Relaxed point defects in BaCuSF (P4/nmm)

Each is one defect in a periodic cell, named by the atoms that it adds and removes. Nearby atoms may have rearranged, and its site needn't be the most stable one. Unless it was free, the lattice is the bulk crystal's, which may come from another functional.

O in place of one F atom (Ba16Cu16F15OS16, charge -1), relaxed in r2SCAN:
64
Lattice="-8.1841 -8.1841 0 8.1841 -8.1841 0 0 -8.1841 9.072" pbc="T T T"
F -5.111 -11.258 0.036
F 3.073 -11.241 0.036
O -5.111 -7.161 0
Ba 1.113 -15.345 1.524
Ba -3.15 -7.161 1.524
Ba -3.059 -11.256 1.65
Ba 1.019 -11.247 1.65
Ba 5.128 -11.247 1.65
Ba 1.004 -7.159 1.629
Ba 5.14 -7.16 1.63
Ba 1.018 -3.074 1.651
S -1.019 -17.391 3.235
S -5.112 -13.31 3.217
S -1.02 -13.294 3.234
S -1.016 -9.207 3.234
S 3.072 -9.193 3.217
S -1.017 -5.113 3.233
S 3.075 -13.275 3.267
S -5.108 -9.227 3.269
Cu -1.02 -19.436 4.537
Cu 1.021 -17.366 4.515
Cu -5.111 -15.345 4.55
Cu -0.971 -15.341 4.517
Cu 3.073 -15.342 4.533
Cu -7.135 -13.289 4.536
Cu -3.086 -13.291 4.535
Cu 1.02 -13.323 4.509
Cu 5.133 -13.323 4.51
Cu -1.022 -11.249 4.538
Cu -3.049 -9.182 4.513
Cu 1.049 -9.215 4.537
Cu 5.098 -9.214 4.533
Cu -1.064 -7.158 4.525
Cu -5.11 -11.298 4.562
Cu 3.073 -11.205 4.569
S 1.026 -19.435 5.831
S -3.039 -15.345 5.798
S 5.108 -15.343 5.85
S -3.06 -11.25 5.832
S 1.024 -11.253 5.831
S 5.124 -11.253 5.832
S 1.007 -7.16 5.797
S 1.04 -15.342 5.852
Ba -1.023 -21.474 7.417
Ba -1.013 -17.397 7.417
Ba 3.074 -17.412 7.437
Ba -1.014 -13.29 7.417
Ba 3.076 -13.274 7.437
Ba -1.022 -9.213 7.418
Ba -5.111 -17.304 7.543
Ba -5.111 -13.383 7.544
F -1.009 -15.344 9.031
F 7.156 -15.345 9.034
F -3.062 -21.481 9.069
F 0.952 -21.408 9.07
F -1.019 -19.435 9.069
F -2.989 -17.464 9.067
F 1.027 -17.392 9.068
F 5.122 -17.392 9.069
F 3.074 -15.343 9.069
F 1.027 -13.296 9.067
F -2.99 -13.224 9.069
F -1.018 -11.252 9.069
F 0.953 -9.281 9.068
